Relaxed structures from a DFT study of an O vacancy in amorphous In-Zn oxide (In:Zn = 1:2)

They can include metastable forms and reference structures, such as a clean host or a free molecule. Learned potentials proposed many of the starting structures, and made any amorphous part.

A periodic cell (In24O83Zn48), relaxed in r2SCAN:
155
Lattice="12.4378 0 0 0 12.4378 0 0 0 12.4378" pbc="T T T"
O 12.263 2.014 0.06
Zn 5.121 7.256 0.131
In 12.301 12.264 0.123
In 11.375 8.399 0.201
O 2.034 0.284 0.336
O 10.138 12.139 0.367
In 1.985 2.397 0.513
O 6.684 0.745 0.689
O 4.484 10.669 0.917
Zn 8.452 1.546 1.004
O 7.582 10.027 1.034
Zn 10.31 5.508 1.13
Zn 6.264 11.439 1.414
Zn 5.857 3.038 1.508
O 8.528 4.696 1.466
O 9.835 7.509 1.53
O 3.786 3.021 1.558
O 1.676 6.045 1.668
Zn 1.75 8.079 1.71
Zn 2.942 11.684 1.659
Zn 11.659 2.564 1.816
Zn 7.163 5.978 1.899
In 3.727 5.411 2.032
O 4.499 7.496 2.009
O 12.309 8.512 2.055
O 10.005 1.709 2.257
O 12.243 12.005 2.28
O 11.251 4.424 2.368
O 5.7 4.855 2.381
Zn 4.014 9.347 2.353
O 2.164 9.968 2.396
Zn 10.23 12.197 2.379
O 7.405 2.466 2.573
O 1.133 2.562 2.554
In 8.501 9.006 2.612
Zn 0.301 10.23 2.932
O 7.246 7.435 3.143
In 9.158 3.518 3.161
Zn 11.16 7.51 3.236
O 3.074 0.373 3.294
Zn 1.071 0.634 3.286
In 0.733 4.88 3.287
O 9.236 10.888 3.334
O 6.099 12.075 3.272
In 3.268 2.557 3.635
O 2.829 4.693 3.835
Zn 6.491 1.485 3.925
Zn 5.467 7.757 3.853
O 4.745 9.565 4.125
Zn 4.495 11.627 4.175
Zn 6.111 4.606 4.299
O 9.659 8.027 4.27
O 12.308 6.508 4.358
O 5.217 2.86 4.477
O 8.102 4.856 4.514
Zn 7.425 11.426 4.531
O 11.948 9.801 4.662
Zn 8.265 6.806 4.844
O 10.048 2.736 4.912
O 0.603 0.579 5.144
O 5.295 6.264 5.079
O 2.588 7.659 5.076
O 0.308 3.938 5.17
O 7.743 9.713 5.198
In 9.905 9.927 5.197
Zn 11.864 2.16 5.294
Zn 0.79 8.378 5.331
Zn 3.33 5.926 5.357
O 7.394 0.713 5.468
Zn 9.257 1.16 5.648
O 2.853 2.164 5.72
In 3.586 9.318 5.912
Zn 12.344 11.364 5.893
O 10.272 11.974 5.93
O 4.028 11.568 6.019
Zn 2.419 0.275 6.056
Zn 8.459 3.891 6.177
In 11.788 5.606 6.21
O 1.623 10.219 6.169
Zn 4.688 3.008 6.374
In 1.644 3.485 6.819
O 7.811 7.048 6.773
O 6.496 4.215 6.859
O 3.488 4.667 6.882
Zn 6.011 6.188 6.893
O 12.421 7.53 6.917
O 10 4.891 7.139
In 7.448 9.164 7.146
O 5.321 9.142 7.162
O 12.126 2.255 7.265
O 9.769 9.471 7.328
O 8.738 2.32 7.355
Zn 7.124 1.016 7.494
O 5.122 1.593 7.692
O 0.668 5.085 7.78
O 7.788 11.583 7.849
O 12.107 11.52 7.948
O 2.733 8.449 7.994
In 9.905 11.577 7.978
In 4.62 11.913 8.041
Zn 11.268 8.447 8.085
O 2.414 12.314 8.119
Zn 8.872 6.159 8.188
Zn 1.404 6.958 8.198
In 10.513 3.109 8.263
In 1.63 10.304 8.266
In 0.487 0.935 8.688
Zn 3.727 5.373 8.719
O 5.294 6.588 8.686
O 1.876 2.6 8.814
In 6.537 3.693 8.846
In 4.523 8.567 8.999
Zn 3.717 2.116 9.115
O 10.174 7.202 9.174
O 7.359 8.884 9.292
O 0.236 9.135 9.355
Zn 6.748 10.925 9.392
O 10.55 1.353 9.527
O 7.117 1.857 9.556
O 4.589 3.839 9.579
Zn 1.091 4.205 9.714
O 7.727 5.24 9.663
O 2.188 6.008 9.748
Zn 9.277 8.882 9.695
O 9.906 10.787 9.929
O 11.508 4.049 9.973
Zn 6.652 6.998 10.123
Zn 11.808 10.786 10.133
Zn 8.777 1.093 10.269
O 2.82 10.302 10.307
Zn 11.083 5.953 10.407
O 0.593 12.345 10.494
O 4.044 1.008 10.683
O 7.523 11.99 10.808
Zn 2.588 12.178 10.888
O 5.164 8.393 10.966
Zn 1.304 9.08 11.017
Zn 10.964 2.588 11.207
In 6.02 1.194 11.254
O 2.103 3.906 11.541
Zn 4.283 4.042 11.484
O 12.369 6.879 11.585
O 9.702 5.702 11.749
O 9.546 8.85 11.652
O 9.047 2.51 11.754
In 8.001 4.394 11.76
Zn 3.903 9.621 11.844
In 1.923 6.115 11.877
O 6.107 3.329 11.975
O 12.334 10.159 12.003
In 8.823 10.825 11.954
O 6.944 6.483 12.182
Zn 8.634 7.33 12.297
O 2.444 8.221 12.29
O 3.984 5.702 12.362

A periodic cell (In24O83Zn48), relaxed in HSE06:
155
Lattice="12.4378 0 0 0 12.4378 0 0 0 12.4378" pbc="T T T"
O 12.251 2.016 0.072
Zn 5.099 7.245 0.113
In 12.302 12.271 0.125
In 11.366 8.412 0.192
O 2.024 0.31 0.343
O 10.156 12.119 0.358
In 1.958 2.411 0.537
O 6.678 0.744 0.675
O 4.481 10.665 0.91
Zn 8.428 1.572 1
O 7.606 10.046 1.037
Zn 10.292 5.523 1.156
Zn 6.261 11.442 1.413
Zn 5.84 3.059 1.506
O 8.518 4.698 1.479
O 9.835 7.523 1.523
O 3.764 3.023 1.567
Zn 2.94 11.686 1.645
O 1.666 6.037 1.666
Zn 1.732 8.079 1.681
Zn 11.634 2.567 1.818
Zn 7.146 5.982 1.894
In 3.708 5.416 2.026
O 4.486 7.491 2.001
O 12.297 8.519 2.039
O 9.979 1.704 2.252
Zn 4.008 9.343 2.34
O 12.249 12.006 2.276
O 11.248 4.423 2.372
O 5.677 4.87 2.376
O 2.161 9.964 2.377
Zn 10.233 12.189 2.363
O 7.386 2.48 2.573
O 1.118 2.563 2.563
In 8.51 9.006 2.599
Zn 0.303 10.228 2.927
O 7.247 7.45 3.132
In 9.146 3.506 3.164
O 3.073 0.379 3.285
Zn 1.073 0.636 3.29
In 0.722 4.878 3.291
Zn 11.183 7.539 3.261
O 9.245 10.873 3.33
O 6.098 12.064 3.281
In 3.263 2.563 3.635
O 2.817 4.695 3.82
Zn 5.461 7.75 3.84
Zn 6.487 1.479 3.921
O 4.719 9.552 4.121
Zn 4.485 11.614 4.168
Zn 6.112 4.597 4.282
O 9.651 8.037 4.253
O 12.296 6.486 4.366
O 5.207 2.856 4.47
O 8.103 4.844 4.513
Zn 7.443 11.435 4.53
O 11.954 9.789 4.663
Zn 8.268 6.8 4.825
O 10.054 2.722 4.895
O 0.605 0.569 5.146
O 5.303 6.254 5.072
O 2.592 7.652 5.131
O 0.326 3.938 5.178
O 7.76 9.73 5.221
In 9.909 9.921 5.188
Zn 11.876 2.169 5.305
Zn 3.343 5.912 5.349
Zn 0.8 8.384 5.377
O 7.41 0.726 5.456
Zn 9.273 1.154 5.663
O 2.847 2.168 5.708
In 3.588 9.317 5.917
Zn 12.347 11.357 5.902
O 10.276 11.954 5.928
O 4.017 11.552 6.016
Zn 2.422 0.28 6.055
Zn 8.478 3.887 6.181
In 11.813 5.594 6.22
O 1.622 10.199 6.199
Zn 4.694 2.998 6.371
In 1.658 3.48 6.822
O 7.823 7.033 6.764
O 6.515 4.197 6.881
O 3.497 4.654 6.882
Zn 6.028 6.166 6.882
O 12.42 7.508 6.936
O 10.027 4.885 7.143
O 5.331 9.097 7.132
In 7.451 9.133 7.133
O 12.134 2.254 7.276
O 9.777 9.454 7.315
O 8.766 2.318 7.358
Zn 7.133 1.031 7.484
O 5.117 1.574 7.683
O 0.697 5.078 7.768
O 7.809 11.614 7.852
O 2.748 8.463 8.038
In 9.906 11.537 7.96
O 12.101 11.53 7.957
In 4.613 11.909 8.029
Zn 11.277 8.442 8.098
O 2.41 12.312 8.116
Zn 8.893 6.155 8.183
Zn 1.417 6.961 8.209
In 10.529 3.108 8.266
In 1.646 10.308 8.285
In 0.492 0.931 8.683
Zn 3.728 5.359 8.722
O 5.301 6.568 8.68
O 1.881 2.591 8.808
In 6.536 3.709 8.865
In 4.562 8.547 8.97
Zn 3.727 2.113 9.115
O 10.169 7.209 9.185
O 7.353 8.885 9.265
O 0.242 9.156 9.354
Zn 6.771 10.939 9.376
O 10.553 1.387 9.546
O 7.108 1.877 9.56
O 4.596 3.835 9.588
Zn 1.091 4.193 9.712
O 7.731 5.236 9.673
Zn 9.263 8.885 9.698
O 2.184 5.988 9.755
O 9.905 10.784 9.915
O 11.508 4.061 9.968
Zn 6.645 6.973 10.127
Zn 11.806 10.804 10.127
Zn 8.774 1.111 10.257
O 2.795 10.345 10.334
Zn 11.073 5.955 10.428
O 0.579 12.372 10.498
O 4.065 1.012 10.682
O 7.532 11.997 10.807
O 5.151 8.388 10.943
Zn 2.58 12.217 10.896
Zn 1.305 9.115 11.029
Zn 10.963 2.589 11.202
In 6.029 1.204 11.251
Zn 4.268 4.031 11.492
O 2.091 3.9 11.561
O 12.36 6.882 11.606
O 9.538 8.863 11.654
O 9.037 2.525 11.755
In 8.002 4.397 11.773
O 9.692 5.695 11.764
Zn 3.906 9.631 11.816
In 1.911 6.113 11.875
In 8.826 10.836 11.949
O 6.111 3.338 11.979
O 12.322 10.167 12.001
O 6.941 6.495 12.184
Zn 8.643 7.329 12.297
O 2.444 8.21 12.274
O 3.964 5.694 12.364
